Relaxed structures: Zr2ZnN

Films of Zr2ZnN with (100) faces were cut to different thicknesses. Each has the bulk's composition, and bare surfaces. Indices refer to the conventional cell of the ordered crystal (Cmcm). The in-plane lattice was held at the bulk's, and all atoms relaxed.

Zr2ZnN (Cmcm), relaxed in r2SCAN+SOC:
{"group": "Cmcm", "cell": {"a": 3.285, "b": 17.114, "c": 4.441}, "sites": [["N", "4c", 0, 0.3024, 0.25], ["Zn", "4c", 0, 0.461, 0.75], ["Zr", "4c", 0, 0.106, 0.75], ["Zr", "4c", 0, 0.29, 0.75]]}

The (100) surface of Zr2ZnN (Cmcm), 4.9 Å film, relaxed in r2SCAN:
24
Lattice="17.1151 0 0 0 4.4412 0 0 0 16.2484" pbc="T T F"
Zr 3.734 1.11 6.449
Zr 13.381 3.331 6.449
Zr 6.875 1.11 6.659
N 13.62 1.11 6.668
N 3.495 3.331 6.668
Zr 10.24 3.331 6.659
Zn 0.662 1.11 6.757
Zn 16.453 3.331 6.757
N 5.144 1.11 8.124
Zn 9.243 1.11 8.124
Zr 12.019 1.11 8.124
Zr 15.159 1.11 8.124
Zr 1.956 3.331 8.124
Zr 5.096 3.331 8.124
Zn 7.872 3.331 8.124
N 11.971 3.331 8.124
Zn 0.662 1.11 9.491
Zn 16.453 3.331 9.491
Zr 6.875 1.11 9.59
N 13.62 1.11 9.581
N 3.495 3.331 9.581
Zr 10.24 3.331 9.59
Zr 3.734 1.11 9.799
Zr 13.381 3.331 9.799

The (100) surface of Zr2ZnN (Cmcm), 4.9 Å film, relaxed in PBEsol:
24
Lattice="16.9324 0 0 0 4.425 0 0 0 16.2484" pbc="T T F"
Zr 3.685 1.106 6.488
Zr 13.247 3.319 6.488
Zr 6.792 1.106 6.675
N 13.487 1.106 6.655
N 3.445 3.319 6.655
Zr 10.141 3.319 6.675
Zn 0.667 1.106 6.772
Zn 16.265 3.319 6.772
N 5.117 1.106 8.124
Zn 9.144 1.106 8.124
Zr 11.906 1.106 8.124
Zr 15.006 1.106 8.124
Zr 1.927 3.319 8.124
Zr 5.027 3.319 8.124
Zn 7.788 3.319 8.124
N 11.816 3.319 8.124
Zn 0.667 1.106 9.476
Zn 16.265 3.319 9.476
Zr 6.792 1.106 9.574
N 13.487 1.106 9.594
N 3.445 3.319 9.594
Zr 10.141 3.319 9.574
Zr 3.685 1.106 9.761
Zr 13.247 3.319 9.761

The (100) surface of Zr2ZnN (Cmcm), 4.9 Å film, relaxed in r2SCAN+SOC:
24
Lattice="17.1144 0 0 0 4.4411 0 0 0 16.2484" pbc="T T F"
Zr 3.734 1.11 6.449
Zr 13.381 3.331 6.449
Zr 6.874 1.11 6.658
N 13.621 1.11 6.668
N 3.494 3.331 6.668
Zr 10.241 3.331 6.658
Zn 0.662 1.11 6.757
Zn 16.452 3.331 6.757
N 5.143 1.11 8.124
Zn 9.242 1.11 8.124
Zr 12.019 1.11 8.124
Zr 15.16 1.11 8.124
Zr 1.955 3.331 8.124
Zr 5.095 3.331 8.124
Zn 7.872 3.331 8.124
N 11.971 3.331 8.124
Zn 0.662 1.11 9.491
Zn 16.452 3.331 9.491
Zr 6.874 1.11 9.59
N 13.621 1.11 9.581
N 3.494 3.331 9.581
Zr 10.241 3.331 9.59
Zr 3.734 1.11 9.8
Zr 13.381 3.331 9.8

The (100) surface of Zr2ZnN (Cmcm), 6.5 Å film, relaxed in r2SCAN:
32
Lattice="17.1151 0 0 0 4.4412 0 0 0 17.8726" pbc="T T F"
Zr 3.96 1.11 6.373
Zr 13.155 3.331 6.373
N 13.458 1.11 6.541
N 3.658 3.331 6.541
Zn 0.685 1.11 6.609
Zn 16.43 3.331 6.609
Zr 7.014 1.11 6.926
Zr 10.101 3.331 6.926
Zr 15.127 1.11 7.779
Zr 1.988 3.331 7.779
N 5.235 1.11 8.208
Zr 12.036 1.11 8.22
Zr 5.08 3.331 8.22
N 11.88 3.331 8.208
Zn 9.227 1.11 8.514
Zn 7.888 3.331 8.514
Zn 0.67 1.11 9.359
Zn 16.445 3.331 9.359
Zr 3.478 1.11 9.652
N 13.793 1.11 9.665
N 3.322 3.331 9.665
Zr 13.637 3.331 9.652
Zr 6.569 1.11 10.094
Zr 10.546 3.331 10.094
Zr 15.571 1.11 10.946
Zr 1.544 3.331 10.946
N 4.9 1.11 11.331
Zn 9.242 1.11 11.264
Zn 7.873 3.331 11.264
N 12.215 3.331 11.331
Zr 12.518 1.11 11.5
Zr 4.597 3.331 11.5

The (100) surface of Zr2ZnN (Cmcm), 6.5 Å film, relaxed in PBEsol:
32
Lattice="16.9324 0 0 0 4.425 0 0 0 17.8726" pbc="T T F"
Zr 3.927 1.106 6.407
Zr 13.005 3.319 6.407
N 13.315 1.106 6.54
N 3.617 3.319 6.54
Zn 0.693 1.106 6.63
Zn 16.24 3.319 6.63
Zr 6.955 1.106 6.953
Zr 9.977 3.319 6.953
Zr 14.961 1.106 7.801
Zr 1.972 3.319 7.801
N 5.187 1.106 8.219
Zr 11.912 1.106 8.223
Zr 5.021 3.319 8.223
N 11.745 3.319 8.219
Zn 9.138 1.106 8.543
Zn 7.794 3.319 8.543
Zn 0.672 1.106 9.33
Zn 16.26 3.319 9.33
Zr 3.445 1.106 9.65
Zr 13.487 3.319 9.65
N 13.653 1.106 9.654
N 3.279 3.319 9.654
Zr 6.495 1.106 10.072
Zr 10.438 3.319 10.072
Zr 15.421 1.106 10.919
Zr 1.511 3.319 10.919
Zn 9.159 1.106 11.243
Zn 7.773 3.319 11.243
N 4.849 1.106 11.332
N 12.084 3.319 11.332
Zr 12.393 1.106 11.466
Zr 4.539 3.319 11.466

The (100) surface of Zr2ZnN (Cmcm), 6.5 Å film, relaxed in r2SCAN+SOC:
32
Lattice="17.1144 0 0 0 4.4411 0 0 0 17.8726" pbc="T T F"
Zr 3.959 1.11 6.372
Zr 13.156 3.331 6.372
N 13.457 1.11 6.54
N 3.657 3.331 6.54
Zn 0.685 1.11 6.61
Zn 16.429 3.331 6.61
Zr 7.013 1.11 6.929
Zr 10.102 3.331 6.929
Zr 15.127 1.11 7.779
Zr 1.988 3.331 7.779
N 5.235 1.11 8.207
Zr 12.037 1.11 8.219
Zr 5.078 3.331 8.219
N 11.879 3.331 8.207
Zn 9.228 1.11 8.515
Zn 7.887 3.331 8.515
Zn 0.671 1.11 9.357
Zn 16.444 3.331 9.357
Zr 3.479 1.11 9.653
N 13.792 1.11 9.665
N 3.322 3.331 9.665
Zr 13.635 3.331 9.653
Zr 6.569 1.11 10.094
Zr 10.545 3.331 10.094
Zr 15.57 1.11 10.943
Zr 1.545 3.331 10.943
N 4.9 1.11 11.332
Zn 9.242 1.11 11.263
Zn 7.872 3.331 11.263
N 12.214 3.331 11.332
Zr 12.516 1.11 11.501
Zr 4.598 3.331 11.501

The (100) surface of Zr2ZnN (Cmcm), 8.1 Å film, relaxed in r2SCAN:
40
Lattice="17.1151 0 0 0 4.4412 0 0 0 19.4968" pbc="T T F"
Zr 3.712 1.11 6.415
Zr 13.404 3.331 6.415
N 13.672 1.11 6.646
N 3.443 3.331 6.646
Zr 6.882 1.11 6.662
Zr 10.233 3.331 6.662
Zn 0.682 1.11 6.916
Zn 16.434 3.331 6.916
N 5.154 1.11 8.068
Zn 9.24 1.11 8.127
Zr 12.056 1.11 8.07
Zr 15.206 1.11 8.058
Zr 1.91 3.331 8.058
Zr 5.059 3.331 8.07
Zn 7.875 3.331 8.127
N 11.961 3.331 8.068
Zn 0.641 1.11 9.748
Zr 3.67 1.11 9.748
Zr 6.745 1.11 9.748
N 13.686 1.11 9.748
N 3.429 3.331 9.748
Zr 10.37 3.331 9.748
Zr 13.445 3.331 9.748
Zn 16.474 3.331 9.748
N 5.154 1.11 11.429
Zn 9.24 1.11 11.37
Zr 12.056 1.11 11.427
Zr 15.206 1.11 11.438
Zr 1.91 3.331 11.438
Zr 5.059 3.331 11.427
Zn 7.875 3.331 11.37
N 11.961 3.331 11.429
Zn 0.682 1.11 12.581
Zn 16.434 3.331 12.581
Zr 6.882 1.11 12.835
Zr 10.233 3.331 12.835
N 13.672 1.11 12.851
N 3.443 3.331 12.851
Zr 3.712 1.11 13.082
Zr 13.404 3.331 13.082

The (100) surface of Zr2ZnN (Cmcm), 8.1 Å film, relaxed in PBEsol:
40
Lattice="16.9324 0 0 0 4.425 0 0 0 19.4968" pbc="T T F"
Zr 3.678 1.106 6.458
Zr 13.254 3.319 6.458
N 13.53 1.106 6.645
N 3.402 3.319 6.645
Zr 6.821 1.106 6.7
Zr 10.112 3.319 6.7
Zn 0.688 1.106 6.964
Zn 16.244 3.319 6.964
N 5.119 1.106 8.089
Zr 11.933 1.106 8.081
Zr 15.038 1.106 8.079
Zr 1.894 3.319 8.079
Zr 4.999 3.319 8.081
N 11.813 3.319 8.089
Zn 9.147 1.106 8.184
Zn 7.786 3.319 8.184
Zn 0.642 1.106 9.748
Zr 3.633 1.106 9.748
Zr 6.67 1.106 9.748
N 13.536 1.106 9.748
N 3.396 3.319 9.748
Zr 10.262 3.319 9.748
Zr 13.299 3.319 9.748
Zn 16.291 3.319 9.748
Zn 9.147 1.106 11.313
Zn 7.786 3.319 11.313
N 5.119 1.106 11.408
Zr 11.933 1.106 11.415
Zr 15.038 1.106 11.418
Zr 1.894 3.319 11.418
Zr 4.999 3.319 11.415
N 11.813 3.319 11.408
Zn 0.688 1.106 12.533
Zn 16.244 3.319 12.533
Zr 6.821 1.106 12.797
Zr 10.112 3.319 12.797
N 13.53 1.106 12.852
N 3.402 3.319 12.852
Zr 3.678 1.106 13.039
Zr 13.254 3.319 13.039

The (100) surface of Zr2ZnN (Cmcm), 8.1 Å film, relaxed in r2SCAN+SOC:
40
Lattice="17.1144 0 0 0 4.4411 0 0 0 19.4968" pbc="T T F"
Zr 3.71 1.11 6.414
Zr 13.404 3.331 6.414
N 13.672 1.11 6.646
N 3.443 3.331 6.646
Zr 6.881 1.11 6.662
Zr 10.233 3.331 6.662
Zn 0.683 1.11 6.918
Zn 16.431 3.331 6.918
N 5.155 1.11 8.067
Zn 9.24 1.11 8.127
Zr 12.055 1.11 8.07
Zr 15.204 1.11 8.059
Zr 1.91 3.331 8.059
Zr 5.059 3.331 8.07
Zn 7.875 3.331 8.127
N 11.96 3.331 8.067
Zn 0.639 1.11 9.748
Zr 3.669 1.11 9.748
Zr 6.744 1.11 9.748
N 13.686 1.11 9.748
N 3.429 3.331 9.748
Zr 10.37 3.331 9.748
Zr 13.445 3.331 9.748
Zn 16.475 3.331 9.748
N 5.155 1.11 11.429
Zn 9.24 1.11 11.37
Zr 12.055 1.11 11.427
Zr 15.204 1.11 11.438
Zr 1.91 3.331 11.438
Zr 5.059 3.331 11.427
Zn 7.875 3.331 11.37
N 11.96 3.331 11.429
Zn 0.683 1.11 12.579
Zn 16.431 3.331 12.579
Zr 6.881 1.11 12.835
Zr 10.233 3.331 12.835
N 13.672 1.11 12.851
N 3.443 3.331 12.851
Zr 3.71 1.11 13.083
Zr 13.404 3.331 13.083
